Relaxed structures from a DFT study of an adlayer of NH on Si/Ti-terminated C54-TiSi2(131) (axes a < b < c)

They can include metastable forms and reference structures, such as a clean host or a free molecule. Learned potentials proposed many of the starting structures, and made any amorphous part.

A slab (H18N18Si48Ti24), relaxed in rev-vdW-DF2 with the first 36 atoms held:
108
Lattice="11.2998 0 0 -0.3276 9.7828 0 0 0 25" pbc="T T F"
Ti 2.534 0.134 6.02
Si -0.004 1.211 6
Si 8.731 2.317 6.04
Ti 6.192 3.394 6.02
Si 3.653 4.472 6
Si 1.088 5.578 6.04
Ti 9.849 6.655 6.02
Si 7.311 7.733 6
Si 4.746 8.839 6.04
Si 6.667 0.95 6.575
Si 4.103 2.057 6.615
Ti 1.564 3.134 6.596
Si 10.325 4.211 6.575
Si 7.76 5.317 6.615
Ti 5.221 6.395 6.596
Si 2.682 7.472 6.575
Si 0.117 8.578 6.615
Ti 8.879 9.656 6.596
Si 4.083 0.167 8.302
Si 1.518 1.274 8.342
Ti 10.279 2.351 8.322
Si 7.74 3.428 8.302
Si 5.175 4.535 8.342
Ti 2.636 5.612 8.322
Si 0.098 6.689 8.302
Si 8.832 7.796 8.342
Ti 6.294 8.873 8.322
Si 8.189 1.013 8.918
Ti 5.651 2.09 8.898
Si 3.112 3.168 8.878
Si 0.547 4.274 8.918
Ti 9.308 5.351 8.898
Si 6.769 6.428 8.878
Si 4.204 7.535 8.918
Ti 1.666 8.612 8.898
Si 10.427 9.69 8.878
Si 5.596 0.205 10.627
Si 0.442 2.427 10.559
Si 9.253 3.466 10.627
Si 4.099 5.688 10.559
Si 1.611 6.727 10.627
Si 7.757 8.948 10.559
Ti 3.09 1.332 10.727
Ti 6.748 4.593 10.727
Ti 10.405 7.854 10.726
Si 0.872 0.129 11.093
Si 4.53 3.39 11.093
Si 8.187 6.651 11.093
Si 7.243 2.144 11.204
Si 10.9 5.405 11.204
Si 3.258 8.666 11.204
Ti 9.645 1.026 11.299
Ti 2.003 4.287 11.299
Ti 5.66 7.548 11.299
Si 4.928 1.486 12.6
Si 8.585 4.748 12.6
Si 0.942 8.008 12.6
Ti 7.109 0.157 12.809
Si 1.962 2.255 12.814
Ti 10.766 3.419 12.81
Si 5.62 5.516 12.814
Ti 3.124 6.679 12.809
Si 9.277 8.775 12.813
Ti 6.652 3.145 13.735
Ti 10.309 6.407 13.735
Ti 2.667 9.668 13.735
N 0.51 1.806 13.821
N 4.168 5.066 13.821
N 7.824 8.326 13.82
N 5.11 0.189 13.902
N 8.768 3.449 13.902
N 1.125 6.711 13.903
Si 9.092 1.654 13.95
Si 1.449 4.916 13.952
Si 5.107 8.177 13.952
N 3.066 2.114 14.28
N 6.724 5.374 14.28
N 10.381 8.635 14.279
N 7.448 1.332 14.491
N 11.105 4.594 14.492
N 3.462 7.855 14.491
H 0.65 2.41 14.657
H 4.308 5.671 14.657
H 7.964 8.931 14.656
Si 0.151 0.366 14.805
H 5.212 0.654 14.817
Si 3.808 3.627 14.806
H 8.87 3.914 14.818
Si 7.465 6.888 14.806
H 1.228 7.176 14.818
H 2.553 1.775 15.124
H 6.211 5.035 15.124
H 9.866 8.299 15.123
N 1.702 0.032 15.433
H 7.211 0.947 15.413
N 10.049 1.222 15.438
N 5.36 3.292 15.432
H 10.868 4.209 15.414
N 2.407 4.484 15.438
N 9.017 6.553 15.433
H 3.225 7.47 15.413
N 6.064 7.745 15.439
H 5.428 2.511 16.093
H 9.085 5.772 16.093
H 1.442 9.034 16.094
H 9.477 0.804 16.176
H 1.836 4.066 16.177
H 5.493 7.329 16.178

A slab (H18N18Si48Ti24), relaxed in rev-vdW-DF2 with the first 36 atoms held:
108
Lattice="11.2998 0 0 -0.3276 9.7828 0 0 0 25" pbc="T T F"
Ti 2.534 0.134 6.02
Si -0.004 1.211 6
Si 8.731 2.317 6.04
Ti 6.192 3.394 6.02
Si 3.653 4.472 6
Si 1.088 5.578 6.04
Ti 9.849 6.655 6.02
Si 7.311 7.733 6
Si 4.746 8.839 6.04
Si 6.667 0.95 6.575
Si 4.103 2.057 6.615
Ti 1.564 3.134 6.596
Si 10.325 4.211 6.575
Si 7.76 5.317 6.615
Ti 5.221 6.395 6.596
Si 2.682 7.472 6.575
Si 0.117 8.578 6.615
Ti 8.879 9.656 6.596
Si 4.083 0.167 8.302
Si 1.518 1.274 8.342
Ti 10.279 2.351 8.322
Si 7.74 3.428 8.302
Si 5.175 4.535 8.342
Ti 2.636 5.612 8.322
Si 0.098 6.689 8.302
Si 8.832 7.796 8.342
Ti 6.294 8.873 8.322
Si 8.189 1.013 8.918
Ti 5.651 2.09 8.898
Si 3.112 3.168 8.878
Si 0.547 4.274 8.918
Ti 9.308 5.351 8.898
Si 6.769 6.428 8.878
Si 4.204 7.535 8.918
Ti 1.666 8.612 8.898
Si 10.427 9.69 8.878
Si 5.596 0.205 10.627
Si 0.442 2.427 10.559
Si 9.254 3.467 10.627
Si 4.099 5.689 10.559
Si 1.612 6.727 10.627
Si 7.757 8.949 10.559
Ti 3.09 1.332 10.727
Ti 6.748 4.593 10.728
Ti 10.406 7.854 10.727
Si 0.872 0.13 11.092
Si 4.53 3.391 11.092
Si 8.188 6.652 11.091
Si 7.243 2.144 11.203
Si 10.901 5.405 11.204
Si 3.259 8.666 11.204
Ti 9.646 1.026 11.299
Ti 2.004 4.287 11.299
Ti 5.661 7.548 11.299
Si 4.928 1.487 12.599
Si 8.585 4.749 12.6
Si 0.943 8.009 12.599
Ti 7.11 0.158 12.809
Si 1.963 2.255 12.812
Ti 10.767 3.42 12.809
Si 5.62 5.515 12.812
Ti 3.125 6.681 12.809
Si 9.278 8.777 12.812
Ti 6.652 3.145 13.737
Ti 10.309 6.406 13.736
Ti 2.667 9.666 13.736
N 0.511 1.806 13.82
N 4.169 5.066 13.82
N 7.826 8.327 13.819
N 5.11 0.19 13.902
Si 9.092 1.656 13.95
N 8.767 3.451 13.902
N 1.125 6.712 13.902
Si 1.45 4.917 13.951
Si 5.107 8.178 13.952
N 3.068 2.115 14.278
N 6.724 5.377 14.279
N 10.382 8.637 14.278
N 7.448 1.333 14.492
N 11.105 4.595 14.493
N 3.463 7.856 14.494
H 0.652 2.412 14.655
H 4.309 5.671 14.655
H 7.967 8.933 14.654
Si 0.151 0.368 14.805
H 5.213 0.656 14.817
Si 3.808 3.628 14.806
H 8.871 3.916 14.817
Si 7.466 6.89 14.806
H 1.228 7.178 14.817
H 2.554 1.774 15.12
H 6.21 5.039 15.123
H 9.868 8.298 15.121
N 1.702 0.033 15.433
H 7.212 0.949 15.415
N 10.05 1.225 15.438
N 5.359 3.292 15.433
H 10.869 4.208 15.415
N 2.407 4.485 15.438
N 9.017 6.555 15.433
H 3.229 7.468 15.415
N 6.066 7.748 15.439
H 5.424 2.513 16.096
H 9.085 5.778 16.098
H 1.443 9.039 16.098
H 9.479 0.809 16.178
H 1.836 4.068 16.178
H 5.495 7.331 16.18

A slab (H19N19Si48Ti24), relaxed in rev-vdW-DF2 with the first 36 atoms held:
110
Lattice="11.2998 0 0 -0.3276 9.7828 0 0 0 25" pbc="T T F"
Ti 2.534 0.134 6.02
Si -0.004 1.211 6
Si 8.731 2.317 6.04
Ti 6.192 3.394 6.02
Si 3.653 4.472 6
Si 1.088 5.578 6.04
Ti 9.849 6.655 6.02
Si 7.311 7.733 6
Si 4.746 8.839 6.04
Si 6.667 0.95 6.575
Si 4.103 2.057 6.615
Ti 1.564 3.134 6.596
Si 10.325 4.211 6.575
Si 7.76 5.317 6.615
Ti 5.221 6.395 6.596
Si 2.682 7.472 6.575
Si 0.117 8.578 6.615
Ti 8.879 9.656 6.596
Si 4.083 0.167 8.302
Si 1.518 1.274 8.342
Ti 10.279 2.351 8.322
Si 7.74 3.428 8.302
Si 5.175 4.535 8.342
Ti 2.636 5.612 8.322
Si 0.098 6.689 8.302
Si 8.832 7.796 8.342
Ti 6.294 8.873 8.322
Si 8.189 1.013 8.918
Ti 5.651 2.09 8.898
Si 3.112 3.168 8.878
Si 0.547 4.274 8.918
Ti 9.308 5.351 8.898
Si 6.769 6.428 8.878
Si 4.204 7.535 8.918
Ti 1.666 8.612 8.898
Si 10.427 9.69 8.878
Ti 3.151 1.306 10.629
Si 0.506 2.406 10.593
Si 9.211 3.384 10.559
Si 4.104 5.699 10.568
Ti 10.422 7.84 10.605
Si 7.742 8.973 10.561
Si 5.544 0.161 10.659
Ti 6.826 4.583 10.65
Si 1.559 6.717 10.667
Si 0.984 0.065 11.091
Si 8.235 6.652 11.083
Si 4.643 3.375 11.153
Si 10.776 5.311 11.186
Si 3.171 8.588 11.246
Si 7.127 2.089 11.274
Ti 2.045 4.318 11.386
Ti 9.726 1.086 11.453
Ti 5.707 7.535 11.501
Si 9.178 8.767 12.527
Si 2.172 2.281 12.636
Si 5.615 5.38 12.642
Si 0.629 7.929 12.726
Si 4.716 1.434 12.789
Ti 6.988 0.149 12.859
Ti 10.868 3.292 12.928
Si 8.261 4.67 12.862
N 10.023 5.094 12.852
Ti 2.906 6.649 12.933
Si 11.07 0.674 13.681
Si 3.865 4.01 13.723
Si 1.272 4.873 13.825
Si 7.02 7.295 13.793
N 4.903 0.042 13.938
Si 8.714 1.664 13.931
N 1.068 1.856 13.919
N 0.772 6.554 13.931
Si 4.694 8.085 13.926
N 8.412 8.378 14.07
N 8.366 3.381 14.159
N 7.946 5.851 14.187
Ti 9.85 6.719 14.161
N 0.366 9.021 14.195
N 4.437 2.45 14.329
N 5.482 4.719 14.285
Ti 2.378 9.666 14.339
N 7.215 1.102 14.728
N 2.785 4.939 14.707
N 3.101 7.811 14.682
H 5.163 0.41 14.86
H 1.382 1.975 14.895
H 1.012 6.927 14.854
H 8.595 8.985 14.882
N 9.974 1.077 14.982
H 3.832 1.97 15.034
Ti 6.393 2.956 15.042
H 8.9 3.761 14.953
N 0.071 4.091 14.964
H 5.409 5.483 14.978
H 7.693 5.461 15.101
N 5.879 7.554 15.088
H -0.001 8.596 15.064
H 10.829 4.837 15.447
H 7.353 0.481 15.531
H 3.118 7.386 15.613
H 0.468 3.467 15.668
H 2.942 5.209 15.685
N 2.76 0.592 15.932
N 10.074 6.696 15.898
H 10.137 1.268 15.971
H 6.011 7.816 16.064
N 6.439 3.275 16.72
H 2.891 0.755 16.933
H 10.101 6.692 16.92
H 6.46 3.408 17.732

A slab (H19N19Si48Ti24), relaxed in rev-vdW-DF2 with the first 36 atoms held:
110
Lattice="11.2998 0 0 -0.3276 9.7828 0 0 0 25" pbc="T T F"
Ti 2.534 0.134 6.02
Si -0.004 1.211 6
Si 8.731 2.317 6.04
Ti 6.192 3.394 6.02
Si 3.653 4.472 6
Si 1.088 5.578 6.04
Ti 9.849 6.655 6.02
Si 7.311 7.733 6
Si 4.746 8.839 6.04
Si 6.667 0.95 6.575
Si 4.103 2.057 6.615
Ti 1.564 3.134 6.596
Si 10.325 4.211 6.575
Si 7.76 5.317 6.615
Ti 5.221 6.395 6.596
Si 2.682 7.472 6.575
Si 0.117 8.578 6.615
Ti 8.879 9.656 6.596
Si 4.083 0.167 8.302
Si 1.518 1.274 8.342
Ti 10.279 2.351 8.322
Si 7.74 3.428 8.302
Si 5.175 4.535 8.342
Ti 2.636 5.612 8.322
Si 0.098 6.689 8.302
Si 8.832 7.796 8.342
Ti 6.294 8.873 8.322
Si 8.189 1.013 8.918
Ti 5.651 2.09 8.898
Si 3.112 3.168 8.878
Si 0.547 4.274 8.918
Ti 9.308 5.351 8.898
Si 6.769 6.428 8.878
Si 4.204 7.535 8.918
Ti 1.666 8.612 8.898
Si 10.427 9.69 8.878
Si 0.539 2.336 10.516
Ti 3.152 1.309 10.605
Si 9.223 3.39 10.585
Si 4.101 5.676 10.57
Ti 10.426 7.831 10.621
Si 7.733 8.987 10.56
Si 5.535 0.177 10.676
Ti 6.823 4.607 10.678
Si 1.575 6.701 10.657
Si 8.224 6.669 11.067
Si 1.02 0.029 11.15
Si 4.662 3.363 11.207
Si 10.787 5.303 11.204
Si 3.161 8.571 11.248
Si 7.152 2.097 11.25
Ti 2.002 4.264 11.395
Ti 9.754 1.068 11.454
Ti 5.681 7.572 11.544
Si 9.154 8.762 12.537
Si 2.137 2.161 12.609
Si 5.597 5.428 12.68
Si 4.626 1.362 12.812
Ti 10.875 3.247 12.768
Si 0.637 7.882 12.777
Ti 6.981 0.17 12.851
Si 8.155 4.699 12.908
N 9.91 5.129 12.881
Ti 2.913 6.584 12.949
Si 11.17 0.648 13.739
Si 3.895 4.037 13.675
Si 1.318 4.77 13.812
H 10.391 4.811 13.796
Si 7.01 7.362 13.844
Si 8.739 1.704 13.9
N 0.755 6.461 13.946
Si 4.632 8.12 13.985
N 4.609 0.05 14.087
N 1.48 1.471 14.092
N 8.457 8.401 14.129
N 8.282 3.401 14.188
N 7.943 5.915 14.242
N 4.339 2.454 14.29
N 5.511 4.712 14.316
Ti 9.855 6.801 14.316
N 0.241 8.883 14.302
N 7.229 1.076 14.688
N 0.138 3.825 14.656
N 2.807 4.891 14.708
H 1.282 2.215 14.789
N 3.098 7.648 14.76
H 5.04 0.429 14.94
H 1.039 6.82 14.864
H 8.599 9.092 14.88
Ti 2.248 9.497 14.859
N 10.024 1.159 14.956
H 3.727 2.075 15.03
Ti 6.331 2.898 15.021
H 8.798 3.774 14.997
H 5.408 5.436 15.041
H 7.647 5.519 15.14
N 5.876 7.668 15.119
H -0.175 8.47 15.164
H 7.361 0.463 15.498
H 11.07 4.173 15.547
H 3.212 7.096 15.613
H 2.943 5.085 15.708
H 10.18 1.381 15.941
N 10.084 6.71 16.028
H 5.944 7.771 16.131
N 2.622 0.155 16.505
N 6.347 3.157 16.708
H 10.242 6.675 17.038
H 2.678 0.365 17.504
H 6.365 3.241 17.725
